Relaxed structures from a DFT study of imidazole adsorbed on TiN(111), with a full layer of NH in the places of the next N

They can include metastable forms and reference structures, such as a clean host or a free molecule. Learned potentials proposed many of the starting structures, and made any amorphous part.

A slab (C3H16N50O12Ti48), relaxed in r2SCAN+rVV10 with the first 48 atoms held:
129
Lattice="10.3475 0 0 -5.1737 8.9612 0 0 0 31" pbc="T T F"
O 1.725 0 5
O 6.898 0 5
O -0.862 1.494 5
O 4.311 1.494 5
O 1.725 2.987 5
O 6.898 2.987 5
O -0.862 4.481 5
O 4.311 4.481 5
O -3.449 5.974 5
O 1.725 5.974 5
O -0.862 7.468 5
O 4.311 7.468 5
Ti 3.449 0 5.95
Ti 8.623 0 5.95
Ti 0.862 1.494 5.95
Ti 6.036 1.494 5.95
Ti -1.725 2.987 5.95
Ti 3.449 2.987 5.95
Ti 0.862 4.481 5.95
Ti 6.036 4.481 5.95
Ti -1.725 5.974 5.95
Ti 3.449 5.974 5.95
Ti -4.311 7.468 5.95
Ti 0.862 7.468 5.95
N 0 0 7.17
N 5.174 0 7.17
N 2.587 1.494 7.17
N 7.761 1.494 7.17
N 0 2.987 7.17
N 5.174 2.987 7.17
N -2.587 4.481 7.17
N 2.587 4.481 7.17
N 0 5.974 7.17
N 5.174 5.974 7.17
N -2.587 7.468 7.17
N 2.587 7.468 7.17
Ti 1.725 0 8.389
Ti 6.898 0 8.389
Ti -0.862 1.494 8.389
Ti 4.311 1.494 8.389
Ti 1.725 2.987 8.389
Ti 6.898 2.987 8.389
Ti -0.862 4.481 8.389
Ti 4.311 4.481 8.389
Ti -3.449 5.974 8.389
Ti 1.725 5.974 8.389
Ti -0.862 7.468 8.389
Ti 4.311 7.468 8.389
N 3.449 0 9.61
N 8.623 0 9.612
N 0.861 1.492 9.611
N 6.036 1.494 9.609
N -1.725 2.987 9.61
N 3.449 2.988 9.61
N 0.863 4.481 9.609
N 6.035 4.482 9.611
N -1.725 5.975 9.609
N 3.45 5.975 9.612
N -4.313 7.468 9.612
N 0.863 7.468 9.611
Ti 5.174 0.002 10.832
Ti 2.588 1.495 10.831
Ti 7.758 1.498 10.835
Ti 0.001 2.989 10.83
Ti 5.173 2.987 10.831
Ti -2.586 4.482 10.83
Ti 2.585 4.478 10.834
Ti -0.002 5.973 10.83
Ti 5.172 5.978 10.842
Ti -2.583 7.468 10.835
Ti 2.591 7.468 10.843
Ti 5.172 8.958 10.844
N 9.483 1.493 12.05
N 1.726 2.99 12.049
N 6.898 2.987 12.048
N -0.862 4.482 12.049
N 4.309 4.48 12.05
N 1.725 5.971 12.048
N -0.864 7.468 12.048
N 6.899 0.003 12.052
N 4.312 1.495 12.051
N -3.448 5.977 12.051
N 4.311 7.467 12.069
N -3.448 8.959 12.051
Ti 3.443 0.007 13.284
Ti 8.623 0.003 13.305
Ti 0.87 1.509 13.27
Ti 6.038 1.492 13.288
Ti -1.716 2.989 13.279
Ti 3.457 2.995 13.286
Ti 0.867 4.492 13.287
Ti 6.047 4.473 13.263
Ti -1.728 5.977 13.287
Ti 3.454 5.978 13.298
Ti -4.312 7.472 13.302
Ti 0.849 7.473 13.262
N 0.008 0.016 14.35
N 2.586 1.497 14.353
N 7.762 1.496 14.36
N 0.001 2.989 14.352
N 5.177 2.991 14.355
N 2.588 4.483 14.362
N 7.759 4.48 14.353
N 0.001 5.979 14.354
N 5.175 5.972 14.368
N -2.587 7.469 14.362
N 2.579 7.466 14.359
N -0.001 8.96 14.353
H 5.289 5.729 15.347
H 2.331 7.402 15.339
H 0.068 0.125 15.356
H 2.576 1.493 15.367
H 7.775 1.535 15.374
H -0.001 2.979 15.367
H 5.175 2.967 15.369
H 7.77 4.448 15.367
H 2.576 4.459 15.377
H -0.019 5.965 15.368
H -2.583 7.473 15.377
H -0.033 8.948 15.367
H 4.259 7.324 15.972
N 4.282 7.596 16.952
H 2.557 8.855 17.063
H 6.068 6.614 17.628
C 3.416 8.442 17.57
C 5.251 7.275 17.868
N 3.761 8.673 18.817
C 4.907 7.947 19.013
H 5.417 7.946 19.962

A slab (C3H16N50O12Ti48), relaxed in r2SCAN+rVV10 with the first 48 atoms held:
129
Lattice="10.3475 0 0 -5.1737 8.9612 0 0 0 31" pbc="T T F"
O 1.725 0 5
O 6.898 0 5
O -0.862 1.494 5
O 4.311 1.494 5
O 1.725 2.987 5
O 6.898 2.987 5
O -0.862 4.481 5
O 4.311 4.481 5
O -3.449 5.974 5
O 1.725 5.974 5
O -0.862 7.468 5
O 4.311 7.468 5
Ti 3.449 0 5.95
Ti 8.623 0 5.95
Ti 0.862 1.494 5.95
Ti 6.036 1.494 5.95
Ti -1.725 2.987 5.95
Ti 3.449 2.987 5.95
Ti 0.862 4.481 5.95
Ti 6.036 4.481 5.95
Ti -1.725 5.974 5.95
Ti 3.449 5.974 5.95
Ti -4.311 7.468 5.95
Ti 0.862 7.468 5.95
N 0 0 7.17
N 5.174 0 7.17
N 2.587 1.494 7.17
N 7.761 1.494 7.17
N 0 2.987 7.17
N 5.174 2.987 7.17
N -2.587 4.481 7.17
N 2.587 4.481 7.17
N 0 5.974 7.17
N 5.174 5.974 7.17
N -2.587 7.468 7.17
N 2.587 7.468 7.17
Ti 1.725 0 8.389
Ti 6.898 0 8.389
Ti -0.862 1.494 8.389
Ti 4.311 1.494 8.389
Ti 1.725 2.987 8.389
Ti 6.898 2.987 8.389
Ti -0.862 4.481 8.389
Ti 4.311 4.481 8.389
Ti -3.449 5.974 8.389
Ti 1.725 5.974 8.389
Ti -0.862 7.468 8.389
Ti 4.311 7.468 8.389
N 8.623 0.001 9.609
N 0.862 1.494 9.61
N 6.036 1.495 9.61
N -1.726 2.989 9.611
N 3.45 2.988 9.61
N 0.862 4.481 9.61
N 6.036 4.481 9.613
N -1.725 5.975 9.613
N 3.45 5.974 9.61
N -4.311 7.467 9.612
N 0.862 7.468 9.61
N -1.725 8.96 9.611
Ti -0.002 0.005 10.832
Ti 5.175 0.001 10.833
Ti 2.586 1.496 10.831
Ti 7.761 1.493 10.83
Ti 0.001 2.988 10.83
Ti 5.171 2.985 10.836
Ti -2.589 4.485 10.844
Ti 2.586 4.481 10.83
Ti 0.005 5.976 10.836
Ti 5.177 5.975 10.842
Ti -2.588 7.465 10.844
Ti 2.587 7.47 10.83
N 1.722 0.001 12.049
N -0.861 1.492 12.049
N 4.312 1.496 12.049
N 1.725 2.987 12.05
N 1.724 5.975 12.048
N 4.312 7.471 12.049
N 6.899 0 12.051
N 6.896 2.988 12.051
N -0.862 4.483 12.05
N 4.313 4.479 12.051
N -3.45 5.974 12.069
N -0.861 7.466 12.053
Ti 3.46 0.015 13.266
Ti 0.869 1.49 13.286
Ti 6.044 1.503 13.285
Ti -1.716 2.981 13.269
Ti 3.452 2.995 13.287
Ti 0.858 4.479 13.281
Ti 6.038 4.488 13.305
Ti -1.723 5.981 13.305
Ti 3.435 5.976 13.262
Ti -4.31 7.471 13.294
Ti 0.859 7.474 13.287
Ti 3.452 8.957 13.286
N 5.174 0.003 14.353
N 2.59 1.492 14.355
N 7.764 1.494 14.353
N 0 2.986 14.352
N 5.175 2.988 14.363
N -2.579 4.47 14.354
N 2.586 4.484 14.353
N 0.001 5.974 14.362
N 5.168 5.976 14.364
N -2.584 7.477 14.359
N 2.588 7.464 14.354
N -5.173 8.96 14.362
H 4.897 6.008 15.341
H 5.176 0.013 15.368
H 10.335 0 15.377
H 2.586 1.494 15.369
H 7.767 1.483 15.367
H -0.007 2.969 15.367
H 5.175 2.966 15.377
H 7.844 4.327 15.355
H 2.555 4.472 15.367
H 0.029 5.935 15.375
H 2.568 7.461 15.369
H -2.532 7.682 15.351
H 6.782 6 15.958
N 6.92 5.911 16.962
H -1.449 6.695 17.175
H 5.065 5.015 17.568
C -2.309 6.253 17.655
C 6.037 5.375 17.863
N -2.422 5.977 18.935
C 6.677 5.427 19.076
H 6.309 5.104 20.036

A slab (C3H16N50O12Ti48), relaxed in r2SCAN+rVV10 with the first 48 atoms held:
129
Lattice="10.3475 0 0 -5.1737 8.9612 0 0 0 31" pbc="T T F"
O 1.725 0 5
O 6.898 0 5
O -0.862 1.494 5
O 4.311 1.494 5
O 1.725 2.987 5
O 6.898 2.987 5
O -0.862 4.481 5
O 4.311 4.481 5
O -3.449 5.974 5
O 1.725 5.974 5
O -0.862 7.468 5
O 4.311 7.468 5
Ti 3.449 0 5.95
Ti 8.623 0 5.95
Ti 0.862 1.494 5.95
Ti 6.036 1.494 5.95
Ti -1.725 2.987 5.95
Ti 3.449 2.987 5.95
Ti 0.862 4.481 5.95
Ti 6.036 4.481 5.95
Ti -1.725 5.974 5.95
Ti 3.449 5.974 5.95
Ti -4.311 7.468 5.95
Ti 0.862 7.468 5.95
N 0 0 7.17
N 5.174 0 7.17
N 2.587 1.494 7.17
N 7.761 1.494 7.17
N 0 2.987 7.17
N 5.174 2.987 7.17
N -2.587 4.481 7.17
N 2.587 4.481 7.17
N 0 5.974 7.17
N 5.174 5.974 7.17
N -2.587 7.468 7.17
N 2.587 7.468 7.17
Ti 1.725 0 8.389
Ti 6.898 0 8.389
Ti -0.862 1.494 8.389
Ti 4.311 1.494 8.389
Ti 1.725 2.987 8.389
Ti 6.898 2.987 8.389
Ti -0.862 4.481 8.389
Ti 4.311 4.481 8.389
Ti -3.449 5.974 8.389
Ti 1.725 5.974 8.389
Ti -0.862 7.468 8.389
Ti 4.311 7.468 8.389
N 3.45 0.001 9.61
N 8.622 0 9.611
N 0.862 1.495 9.61
N 6.036 1.493 9.611
N -1.724 2.987 9.611
N 3.449 2.988 9.611
N 0.862 4.481 9.612
N 6.036 4.48 9.61
N -1.724 5.974 9.61
N 3.448 5.975 9.611
N -4.312 7.468 9.609
N 0.862 7.468 9.612
Ti 0 0.002 10.832
Ti 5.172 0.003 10.836
Ti 2.588 1.496 10.832
Ti 7.76 1.494 10.837
Ti 0.001 2.987 10.837
Ti 5.174 2.988 10.835
Ti -2.585 4.481 10.834
Ti 2.586 4.482 10.837
Ti -0.001 5.974 10.839
Ti 5.174 5.975 10.832
Ti -2.584 7.468 10.83
Ti 2.586 7.469 10.839
N 1.725 0.002 12.045
N -3.448 5.974 12.047
N 6.899 0.001 12.054
N -0.862 1.494 12.053
N 4.311 1.494 12.052
N 1.724 2.987 12.052
N 6.898 2.987 12.051
N -0.863 4.482 12.054
N 4.311 4.48 12.051
N 1.725 5.974 12.056
N -0.864 7.468 12.053
N 4.31 7.468 12.05
Ti 3.448 0.001 13.283
Ti 8.634 0.009 13.294
Ti 0.863 1.499 13.283
Ti 6.04 1.495 13.285
Ti -1.722 2.997 13.284
Ti 3.451 2.984 13.283
Ti 0.863 4.488 13.29
Ti 6.035 4.482 13.28
Ti -1.729 5.982 13.288
Ti 3.454 5.975 13.291
Ti -4.313 7.471 13.271
Ti 0.863 7.473 13.284
N 5.174 5.977 14.344
N 0.005 0.002 14.352
N 5.174 0.001 14.357
N 2.585 1.492 14.358
N 7.761 1.497 14.359
N 0.001 2.991 14.357
N 5.174 2.988 14.356
N 2.589 4.481 14.36
N 7.756 4.484 14.358
N -0.001 5.977 14.359
N -2.593 7.47 14.356
N 2.586 7.469 14.35
H 2.559 1.452 15.372
H 7.758 1.513 15.374
H -0.004 2.952 15.371
H 5.175 2.982 15.371
H 2.598 4.421 15.373
H 7.735 4.481 15.373
H -0.045 5.97 15.372
H 5.23 5.963 15.357
H -2.661 7.489 15.369
H 2.599 7.474 15.362
H -5.078 8.901 15.362
H -0.033 8.958 15.371
H 3.512 8.56 17.3
H 2.725 6.149 17.442
C 4.157 7.71 17.467
N 3.682 6.441 17.563
N 5.464 7.747 17.591
H 4.65 4.544 17.847
C 4.759 5.611 17.75
C 5.849 6.441 17.769
H -3.463 6.171 17.899

A slab (C3H16N50O12Ti48), relaxed in r2SCAN+rVV10 with the first 48 atoms held:
129
Lattice="10.3475 0 0 -5.1737 8.9612 0 0 0 31" pbc="T T F"
O 1.725 0 5
O 6.898 0 5
O -0.862 1.494 5
O 4.311 1.494 5
O 1.725 2.987 5
O 6.898 2.987 5
O -0.862 4.481 5
O 4.311 4.481 5
O -3.449 5.974 5
O 1.725 5.974 5
O -0.862 7.468 5
O 4.311 7.468 5
Ti 3.449 0 5.95
Ti 8.623 0 5.95
Ti 0.862 1.494 5.95
Ti 6.036 1.494 5.95
Ti -1.725 2.987 5.95
Ti 3.449 2.987 5.95
Ti 0.862 4.481 5.95
Ti 6.036 4.481 5.95
Ti -1.725 5.974 5.95
Ti 3.449 5.974 5.95
Ti -4.311 7.468 5.95
Ti 0.862 7.468 5.95
N 0 0 7.17
N 5.174 0 7.17
N 2.587 1.494 7.17
N 7.761 1.494 7.17
N 0 2.987 7.17
N 5.174 2.987 7.17
N -2.587 4.481 7.17
N 2.587 4.481 7.17
N 0 5.974 7.17
N 5.174 5.974 7.17
N -2.587 7.468 7.17
N 2.587 7.468 7.17
Ti 1.725 0 8.389
Ti 6.898 0 8.389
Ti -0.862 1.494 8.389
Ti 4.311 1.494 8.389
Ti 1.725 2.987 8.389
Ti 6.898 2.987 8.389
Ti -0.862 4.481 8.389
Ti 4.311 4.481 8.389
Ti -3.449 5.974 8.389
Ti 1.725 5.974 8.389
Ti -0.862 7.468 8.389
Ti 4.311 7.468 8.389
N 3.45 -0.001 9.613
N 8.623 0 9.61
N 0.863 1.494 9.609
N 6.035 1.492 9.611
N -1.725 2.988 9.61
N 3.449 2.987 9.61
N 0.862 4.482 9.611
N 6.037 4.481 9.61
N -1.724 5.975 9.613
N 3.449 5.975 9.609
N -4.31 7.468 9.611
N 0.862 7.468 9.613
Ti 0.001 0.002 10.83
Ti 2.584 1.498 10.835
Ti 7.762 1.495 10.83
Ti 0 2.985 10.83
Ti 5.175 2.989 10.831
Ti 2.589 4.482 10.831
Ti 7.759 4.478 10.834
Ti -0.002 5.978 10.843
Ti 5.173 5.974 10.831
Ti -2.583 7.468 10.843
Ti 2.592 7.467 10.835
Ti -0.002 8.958 10.844
N -0.861 1.495 12.05
N 4.309 1.494 12.05
N 1.726 2.986 12.048
N 6.9 2.99 12.049
N -0.865 4.48 12.049
N 4.311 7.468 12.049
N 1.726 8.959 12.05
N 1.726 0.003 12.051
N 4.312 4.482 12.051
N -3.448 5.972 12.05
N 1.727 5.977 12.052
N -0.863 7.467 12.07
Ti 3.454 0.002 13.301
Ti 8.62 0.008 13.279
Ti 0.866 1.491 13.288
Ti 6.046 1.508 13.271
Ti -1.717 2.996 13.287
Ti 3.458 2.986 13.283
Ti 0.873 4.472 13.262
Ti 6.039 4.491 13.286
Ti -1.723 5.98 13.302
Ti 3.446 5.976 13.289
Ti 0.864 7.471 13.303
Ti 6.024 7.473 13.263
N 5.184 0.016 14.347
N 2.589 1.494 14.362
N 7.762 1.496 14.352
N 0.004 2.99 14.354
N 5.176 2.989 14.353
N -2.586 4.482 14.363
N 2.585 4.479 14.353
N 0.002 5.968 14.361
N 5.174 5.979 14.355
N -2.59 7.468 14.368
N 2.588 7.47 14.361
N -5.173 8.959 14.354
H 0.088 5.718 15.34
H -2.857 7.455 15.347
H 5.242 0.114 15.355
H 2.595 1.502 15.377
H 7.752 1.487 15.367
H 0.001 2.965 15.368
H 5.178 2.975 15.367
H 2.594 4.444 15.367
H 7.745 4.457 15.377
H 5.155 5.966 15.369
H 2.607 7.5 15.375
H 5.139 8.952 15.368
H -0.966 7.316 15.984
N -0.731 7.534 16.95
H 1.203 6.636 17.11
C 0.437 7.236 17.577
H -2.437 8.692 17.551
C -1.461 8.315 17.81
N 0.496 7.761 18.78
C -0.687 8.438 18.935
H 4.258 0.007 19.845

A slab (C3H16N50O12Ti48), relaxed in rev-vdW-DF2 with the first 48 atoms held:
129
Lattice="10.362 0 0 -5.181 8.9737 0 0 0 31.0434" pbc="T T F"
O 1.727 0 5.007
O 6.908 0 5.007
O -0.863 1.496 5.007
O 4.317 1.496 5.007
O 1.727 2.991 5.007
O 6.908 2.991 5.007
O -0.863 4.487 5.007
O 4.317 4.487 5.007
O -3.454 5.982 5.007
O 1.727 5.982 5.007
O -0.863 7.479 5.007
O 4.317 7.479 5.007
Ti 3.454 0 5.958
Ti 8.635 0 5.958
Ti 0.863 1.496 5.958
Ti 6.045 1.496 5.958
Ti -1.727 2.991 5.958
Ti 3.454 2.991 5.958
Ti 0.863 4.487 5.958
Ti 6.045 4.487 5.958
Ti -1.727 5.982 5.958
Ti 3.454 5.982 5.958
Ti -4.317 7.479 5.958
Ti 0.863 7.479 5.958
N 0 0 7.18
N 5.181 0 7.18
N 2.591 1.496 7.18
N 7.772 1.496 7.18
N 0 2.991 7.18
N 5.181 2.991 7.18
N -2.591 4.487 7.18
N 2.591 4.487 7.18
N 0 5.982 7.18
N 5.181 5.982 7.18
N -2.591 7.479 7.18
N 2.591 7.479 7.18
Ti 1.727 0 8.401
Ti 6.908 0 8.401
Ti -0.863 1.496 8.401
Ti 4.317 1.496 8.401
Ti 1.727 2.991 8.401
Ti 6.908 2.991 8.401
Ti -0.863 4.487 8.401
Ti 4.317 4.487 8.401
Ti -3.454 5.982 8.401
Ti 1.727 5.982 8.401
Ti -0.863 7.479 8.401
Ti 4.317 7.479 8.401
N 3.454 0 9.626
N 8.634 0 9.623
N 0.864 1.496 9.622
N 6.044 1.495 9.624
N -1.727 2.993 9.623
N 3.454 2.991 9.623
N 0.863 4.488 9.624
N 6.045 4.488 9.623
N -1.726 5.984 9.626
N 3.454 5.983 9.622
N -4.316 7.479 9.624
N 0.863 7.478 9.626
Ti 0.001 0.003 10.846
Ti 7.773 1.498 10.846
Ti 0 2.991 10.847
Ti 5.182 2.994 10.846
Ti 2.592 4.489 10.847
Ti 5.18 5.982 10.846
Ti 2.588 1.501 10.851
Ti 7.77 4.485 10.85
Ti -0.002 5.987 10.859
Ti -2.587 7.479 10.858
Ti 2.596 7.479 10.851
Ti -0.001 8.972 10.859
N 1.728 0.004 12.067
N -0.863 1.497 12.066
N 4.315 1.496 12.066
N 1.728 2.99 12.065
N 6.91 2.995 12.065
N -0.866 4.487 12.066
N 4.318 4.488 12.066
N -3.453 5.98 12.066
N 1.728 5.986 12.068
N -0.864 7.478 12.085
N 4.316 7.479 12.064
N 1.728 8.972 12.066
Ti 3.456 0.001 13.316
Ti 8.63 0.008 13.295
Ti 0.866 1.493 13.303
Ti 6.053 1.511 13.284
Ti -1.72 3 13.301
Ti 3.462 2.99 13.297
Ti 0.874 4.478 13.279
Ti 6.047 4.498 13.3
Ti -1.724 5.988 13.318
Ti 3.45 5.983 13.302
Ti 0.864 7.481 13.318
Ti 6.029 7.483 13.276
N 5.19 0.016 14.373
N 2.592 1.496 14.388
N 7.772 1.499 14.378
N 0.004 2.994 14.38
N 5.183 2.993 14.379
N -2.59 4.49 14.389
N 2.589 4.486 14.379
N 0.003 5.979 14.39
N 5.181 5.988 14.38
N -2.596 7.478 14.389
N 2.59 7.481 14.387
N 5.181 8.972 14.379
H 5.247 0.125 15.388
H 2.602 1.507 15.412
H 7.763 1.495 15.402
H 0.002 2.974 15.404
H 5.185 2.983 15.403
H 2.598 4.456 15.403
H 7.757 4.464 15.413
H 0.097 5.751 15.384
H 5.162 5.975 15.404
H -2.867 7.451 15.375
H 2.612 7.498 15.41
H 5.145 8.965 15.402
H -0.978 7.37 16.041
N -0.826 7.625 17.023
H 1.149 6.84 17.364
H -2.656 8.684 17.463
C 0.304 7.401 17.756
C -1.679 8.364 17.812
N 0.223 7.939 18.96
C -1.013 8.543 19.005
H 3.824 0.094 19.89

A slab (C3H16N50O12Ti48), relaxed in vdW-DF2 with the first 48 atoms held:
129
Lattice="10.6041 0 0 -5.3021 9.1834 0 0 0 31.7688" pbc="T T F"
O 1.768 0 5.124
O 7.069 0 5.124
O -0.883 1.531 5.124
O 4.418 1.531 5.124
O 1.768 3.061 5.124
O 7.069 3.061 5.124
O -0.883 4.592 5.124
O 4.418 4.592 5.124
O -3.535 6.122 5.124
O 1.768 6.122 5.124
O -0.883 7.653 5.124
O 4.418 7.653 5.124
Ti 3.534 0 6.098
Ti 8.837 0 6.098
Ti 0.883 1.531 6.098
Ti 6.186 1.531 6.098
Ti -1.768 3.061 6.098
Ti 3.534 3.061 6.098
Ti 0.883 4.592 6.098
Ti 6.186 4.592 6.098
Ti -1.768 6.122 6.098
Ti 3.534 6.122 6.098
Ti -4.418 7.653 6.098
Ti 0.883 7.653 6.098
N 0 0 7.348
N 5.302 0 7.348
N 2.651 1.531 7.348
N 7.953 1.531 7.348
N 0 3.061 7.348
N 5.302 3.061 7.348
N -2.651 4.592 7.348
N 2.651 4.592 7.348
N 0 6.122 7.348
N 5.302 6.122 7.348
N -2.651 7.653 7.348
N 2.651 7.653 7.348
Ti 1.768 0 8.597
Ti 7.069 0 8.597
Ti -0.883 1.531 8.597
Ti 4.418 1.531 8.597
Ti 1.768 3.061 8.597
Ti 7.069 3.061 8.597
Ti -0.883 4.592 8.597
Ti 4.418 4.592 8.597
Ti -3.535 6.122 8.597
Ti 1.768 6.122 8.597
Ti -0.883 7.653 8.597
Ti 4.418 7.653 8.597
N 3.535 0.001 9.848
N 8.837 0 9.847
N 0.883 1.531 9.847
N 6.186 1.531 9.847
N -1.767 3.062 9.846
N 3.534 3.062 9.848
N 0.884 4.593 9.847
N 6.186 4.592 9.847
N -1.767 6.124 9.847
N 3.535 6.122 9.848
N -4.418 7.653 9.847
N 0.884 7.654 9.848
Ti 0.002 0 11.103
Ti 5.302 0.002 11.105
Ti 2.65 1.532 11.104
Ti 7.955 1.531 11.101
Ti 0.001 3.064 11.101
Ti 5.301 3.063 11.102
Ti -2.649 4.594 11.101
Ti 2.65 4.595 11.104
Ti 0.001 6.125 11.104
Ti 5.303 6.124 11.102
Ti -2.651 7.654 11.105
Ti 2.653 7.654 11.103
N 1.767 0 12.348
N 7.07 0.001 12.346
N -0.883 1.531 12.344
N 4.418 1.531 12.347
N 1.767 3.062 12.347
N 7.07 3.061 12.341
N -0.883 4.592 12.346
N 4.418 4.593 12.345
N -3.534 6.123 12.346
N 1.767 6.123 12.348
N -0.884 7.653 12.348
N 4.418 7.654 12.347
Ti 3.536 0.003 13.617
Ti 8.835 0.006 13.617
Ti 0.882 1.534 13.611
Ti 6.193 1.536 13.616
Ti -1.767 3.064 13.611
Ti 3.54 3.063 13.617
Ti 0.885 4.591 13.616
Ti 6.189 4.599 13.607
Ti -1.766 6.126 13.616
Ti 3.537 6.124 13.615
Ti -4.42 7.659 13.616
Ti 0.887 7.652 13.616
N -0.002 0.002 14.696
N 5.303 0 14.69
N 2.652 1.531 14.698
N 7.954 1.533 14.69
N -0.001 3.06 14.695
N 5.305 3.062 14.684
N 2.653 4.59 14.698
N 7.952 4.591 14.692
N 0 6.121 14.697
N 5.303 6.122 14.696
N -2.651 7.654 14.698
N 2.651 7.654 14.697
H 5.317 0.008 15.708
H 10.58 0.009 15.716
H 2.621 1.536 15.717
H 7.962 1.552 15.711
H -0.03 3.044 15.714
H 5.329 3.09 15.701
H 2.643 4.591 15.717
H 7.943 4.562 15.711
H -0.004 6.107 15.717
H 5.306 6.114 15.716
H -2.664 7.639 15.717
H 2.664 7.657 15.716
H 6.271 0.027 17.981
N 7.253 1.932 18.038
C 6.222 1.101 18.059
H 4.108 1.377 18.193
N 5.034 1.78 18.194
C 6.708 3.204 18.162
H 7.331 4.083 18.173
C 5.337 3.135 18.255
H 4.573 3.887 18.354
